Relaxed surfaces of Ni4TiGeO8 (F-43m)

Miller indices refer to the conventional cell with roughly a = 8.4 Å. A slab's termination, or an adsorbate's site, needn't be the most stable one. Unless it was free, the lattice is the bulk crystal's, which may come from another functional.

A (100) slab with CO added as an adsorbate (1 C, 2 Ge, 8 Ni, 17 O and 2 Ti atoms, net moment 2 μB), relaxed in r2SCAN with the first 17 atoms held:
30
Lattice="5.8483 0 0 0 5.8483 0 0 0 22.9939" pbc="T T F"
O 1.605 5.786 6.055
O 4.243 5.786 6.055
Ni 0 5.114 6.272
Ge 2.924 5.81 7.141
O 0 4.317 8.092
O 0 1.515 8.244
O 2.924 1.487 8.155
Ni 1.426 2.882 8.211
Ni 4.422 2.882 8.211
O 2.924 4.296 8.179
Ti 0 0 9.201
Ni 2.924 1.455 10.241
O 1.462 2.924 10.235
O 4.387 2.924 10.235
Ni 2.924 4.394 10.241
O 1.499 0 10.259
O 4.349 0 10.259
Ge 0.003 2.989 11.281
O 2.837 1.288 12.207
Ni 4.405 0.015 12.268
O 3.014 4.438 12.342
O 5.839 4.45 12.273
Ni 1.449 5.753 12.258
O 5.795 1.61 12.455
Ti 3.003 2.76 13.331
Ni 5.77 2.314 14.326
O 1.578 2.931 14.259
O 4.063 1.895 14.513
C 5.676 2.742 16
O 5.584 3.004 17.098

A (100) slab with CO added as an adsorbate (1 C, 2 Ge, 8 Ni, 17 O and 2 Ti atoms), relaxed in r2SCAN with the first 17 atoms held:
30
Lattice="5.8483 0 0 0 5.8483 0 0 0 22.9939" pbc="T T F"
O 1.605 5.786 6.055
O 4.243 5.786 6.055
Ni 0 5.114 6.272
Ge 2.924 5.81 7.141
O 0 4.317 8.092
O 0 1.515 8.244
O 2.924 1.487 8.155
Ni 1.426 2.882 8.211
Ni 4.422 2.882 8.211
O 2.924 4.296 8.179
Ti 0 0 9.201
Ni 2.924 1.455 10.241
O 1.462 2.924 10.235
O 4.387 2.924 10.235
Ni 2.924 4.394 10.241
O 1.499 0 10.259
O 4.349 0 10.259
Ge 0.003 2.978 11.246
O 5.822 1.48 12.239
O 5.837 4.418 12.242
Ni 4.399 5.806 12.222
O 2.933 1.337 12.306
Ni 1.431 5.816 12.343
O 2.938 4.463 12.361
Ti 3.04 2.862 13.417
Ni 0.139 1.829 14.157
C 1.241 0.111 14.452
O 1.672 2.748 14.499
O 4.452 2.689 14.482
O 1.615 5.47 15.407

A (100) slab with CO added as an adsorbate (1 C, 2 Ge, 8 Ni, 17 O and 2 Ti atoms), relaxed in r2SCAN with the first 17 atoms held:
30
Lattice="5.8483 0 0 0 5.8483 0 0 0 22.9939" pbc="T T F"
O 1.605 5.786 6.055
O 4.243 5.786 6.055
Ni 0 5.114 6.272
Ge 2.924 5.81 7.141
O 0 4.317 8.092
O 0 1.515 8.244
O 2.924 1.487 8.155
Ni 1.426 2.882 8.211
Ni 4.422 2.882 8.211
O 2.924 4.296 8.179
Ti 0 0 9.201
Ni 2.924 1.455 10.241
O 1.462 2.924 10.235
O 4.387 2.924 10.235
Ni 2.924 4.394 10.241
O 1.499 0 10.259
O 4.349 0 10.259
Ge 0 2.964 11.274
O 0 4.435 12.232
Ni 1.442 5.808 12.237
Ni 4.406 5.807 12.237
O 2.924 1.324 12.313
O 5.848 1.495 12.334
O 2.923 4.472 12.332
Ti 2.924 2.877 13.399
Ni 5.846 1.831 14.318
O 1.535 2.81 14.468
O 4.313 2.817 14.469
C 0 1.041 15.986
O 0 0.66 17.048

A (100) slab with CO added as an adsorbate (1 C, 2 Ge, 8 Ni, 17 O and 2 Ti atoms), relaxed in r2SCAN with the first 17 atoms held:
30
Lattice="5.8483 0 0 0 5.8483 0 0 0 22.9939" pbc="T T F"
O 1.59 2.827 5.947
O 4.258 2.827 5.947
Ni 0 2.146 6.277
Ti 2.924 2.869 7.078
O 0 1.466 8.149
O 2.924 1.31 8.174
O 2.924 4.449 8.163
O 0 4.393 8.253
Ni 1.445 5.784 8.25
Ni 4.404 5.784 8.25
Ge 0 2.924 9.226
O 1.499 0 10.235
O 4.349 0 10.235
Ni 2.924 1.455 10.253
O 1.462 2.924 10.259
O 4.387 2.924 10.259
Ni 2.924 4.394 10.253
Ti 0 5.843 11.317
O 5.848 1.523 12.231
O 2.929 1.492 12.334
Ni 1.427 2.877 12.274
Ni 4.418 2.877 12.272
O 2.921 4.292 12.328
O 5.845 4.291 12.411
Ge 2.918 5.815 13.352
O 1.524 0.02 14.336
Ni 5.842 4.816 14.336
O 4.344 5.828 14.319
C 0.393 3.286 15.274
O 0.586 2.442 16.002

A (100) slab (2 Ge, 8 Ni, 16 O and 2 Ti atoms), relaxed in r2SCAN with the first 17 atoms held:
28
Lattice="5.8483 0 0 0 5.8483 0 0 0 22.9939" pbc="T T F"
O 1.59 2.827 5.947
O 4.258 2.827 5.947
Ni 0 2.146 6.277
Ti 2.924 2.869 7.078
O 0 1.466 8.149
O 2.924 1.31 8.174
O 2.924 4.449 8.163
O 0 4.393 8.253
Ni 1.445 5.784 8.25
Ni 4.404 5.784 8.25
Ge 0 2.924 9.226
O 1.499 0 10.235
O 4.349 0 10.235
Ni 2.924 1.455 10.253
O 1.462 2.924 10.259
O 4.387 2.924 10.259
Ni 2.924 4.394 10.253
Ti 0 5.843 11.307
O 0 1.511 12.259
O 2.925 1.485 12.341
Ni 1.427 2.878 12.284
Ni 4.422 2.879 12.284
O 2.923 4.293 12.317
O 0 4.31 12.411
Ge 2.923 5.807 13.355
Ni 0 5.112 14.228
O 1.603 5.79 14.44
O 4.241 5.779 14.444

A (100) slab with H2O added as an adsorbate (2 Ge, 2 H, 8 Ni, 17 O and 2 Ti atoms), relaxed in r2SCAN with the first 17 atoms held:
31
Lattice="5.8483 0 0 0 5.8483 0 0 0 22.9939" pbc="T T F"
O 1.605 5.786 6.055
O 4.243 5.786 6.055
Ni 0 5.114 6.272
Ge 2.924 5.81 7.141
O 0 4.317 8.092
O 0 1.515 8.244
O 2.924 1.487 8.155
Ni 1.426 2.882 8.211
Ni 4.422 2.882 8.211
O 2.924 4.296 8.179
Ti 0 0 9.201
Ni 2.924 1.455 10.241
O 1.462 2.924 10.235
O 4.387 2.924 10.235
Ni 2.924 4.394 10.241
O 1.499 0 10.259
O 4.349 0 10.259
Ge 5.847 2.965 11.256
O 5.842 4.417 12.231
Ni 4.422 5.819 12.224
O 2.936 1.355 12.343
O 5.839 1.496 12.315
O 2.973 4.46 12.328
Ni 1.453 5.81 12.305
Ti 2.938 2.91 13.408
Ni 5.843 2.009 14.211
O 1.189 5.73 14.436
O 1.501 3.045 14.461
H 1.123 4.729 14.54
O 4.265 2.8 14.568
H 1.964 0.136 14.954

A (100) slab (2 Ge, 8 Ni, 16 O and 2 Ti atoms), relaxed in HSE06+D4 with the first 17 atoms held:
28
Lattice="5.8483 0 0 0 5.8483 0 0 0 22.9939" pbc="T T F"
O 1.59 2.827 5.947
O 4.258 2.827 5.947
Ni 0 2.146 6.277
Ti 2.924 2.869 7.078
O 0 1.466 8.149
O 2.924 1.31 8.174
O 2.924 4.449 8.163
O 0 4.393 8.253
Ni 1.445 5.784 8.25
Ni 4.404 5.784 8.25
Ge 0 2.924 9.226
O 1.499 0 10.235
O 4.349 0 10.235
Ni 2.924 1.455 10.253
O 1.462 2.924 10.259
O 4.387 2.924 10.259
Ni 2.924 4.394 10.253
Ti 0 5.841 11.288
O 0 1.496 12.224
Ni 1.432 2.884 12.282
Ni 4.416 2.884 12.282
O 2.924 4.308 12.335
O 2.924 1.482 12.353
O 0 4.337 12.427
Ge 2.924 5.817 13.378
Ni 0 5.105 14.301
O 1.607 5.808 14.456
O 4.242 5.808 14.456

A (100) slab with CO added as an adsorbate (1 C, 2 Ge, 8 Ni, 17 O and 2 Ti atoms), relaxed in HSE06+D4 with the first 17 atoms held:
30
Lattice="5.8483 0 0 0 5.8483 0 0 0 22.9939" pbc="T T F"
O 1.59 2.827 5.947
O 4.258 2.827 5.947
Ni 0 2.146 6.277
Ti 2.924 2.869 7.078
O 0 1.466 8.149
O 2.924 1.31 8.174
O 2.924 4.449 8.163
O 0 4.393 8.253
Ni 1.445 5.784 8.25
Ni 4.404 5.784 8.25
Ge 0 2.924 9.226
O 1.499 0 10.235
O 4.349 0 10.235
Ni 2.924 1.455 10.253
O 1.462 2.924 10.259
O 4.387 2.924 10.259
Ni 2.924 4.394 10.253
Ti 5.848 5.837 11.295
O 0.004 1.498 12.203
O 2.925 1.499 12.34
Ni 1.432 2.883 12.26
Ni 4.414 2.877 12.264
O 2.922 4.309 12.35
O 5.845 4.309 12.406
Ge 2.92 5.835 13.371
O 4.337 0.024 14.335
Ni 5.838 4.874 14.337
O 1.561 0.025 14.39
C 0.633 3.32 15.306
O 1.01 2.561 16.035

A (100) slab (2 Ge, 8 Ni, 16 O and 2 Ti atoms), relaxed in HSE06+D4 with the first 17 atoms held:
28
Lattice="5.8483 0 0 0 5.8483 0 0 0 22.9939" pbc="T T F"
O 1.605 5.786 6.055
O 4.243 5.786 6.055
Ni 0 5.114 6.272
Ge 2.924 5.81 7.141
O 0 4.317 8.092
O 0 1.515 8.244
O 2.924 1.487 8.155
Ni 1.426 2.882 8.211
Ni 4.422 2.882 8.211
O 2.924 4.296 8.179
Ti 0 0 9.201
Ni 2.924 1.455 10.241
O 1.462 2.924 10.235
O 4.387 2.924 10.235
Ni 2.924 4.394 10.241
O 1.499 0 10.259
O 4.349 0 10.259
Ge 0 2.958 11.261
O 0 4.416 12.232
O 2.924 1.334 12.336
O 0 1.505 12.343
O 2.924 4.461 12.335
Ni 1.453 5.804 12.258
Ni 4.395 5.804 12.258
Ti 2.924 2.896 13.412
Ni 0 2.191 14.217
O 1.6 2.876 14.53
O 4.248 2.876 14.53

A (100) slab with H2O added as an adsorbate (2 Ge, 2 H, 8 Ni, 17 O and 2 Ti atoms), relaxed in HSE06+D4 with the first 17 atoms held:
31
Lattice="5.8483 0 0 0 5.8483 0 0 0 22.9939" pbc="T T F"
O 1.605 5.786 6.055
O 4.243 5.786 6.055
Ni 0 5.114 6.272
Ge 2.924 5.81 7.141
O 0 4.317 8.092
O 0 1.515 8.244
O 2.924 1.487 8.155
Ni 1.426 2.882 8.211
Ni 4.422 2.882 8.211
O 2.924 4.296 8.179
Ti 0 0 9.201
Ni 2.924 1.455 10.241
O 1.462 2.924 10.235
O 4.387 2.924 10.235
Ni 2.924 4.394 10.241
O 1.499 0 10.259
O 4.349 0 10.259
Ge 5.846 2.959 11.253
O 5.839 4.408 12.22
Ni 4.41 5.812 12.241
O 5.836 1.505 12.318
O 2.971 4.45 12.337
Ni 1.452 5.802 12.321
O 2.93 1.356 12.362
Ti 2.938 2.91 13.404
Ni 0.009 2.043 14.211
O 1.517 3.073 14.457
O 1.193 5.708 14.457
O 4.249 2.795 14.551
H 1.155 4.705 14.55
H 1.959 0.13 14.973
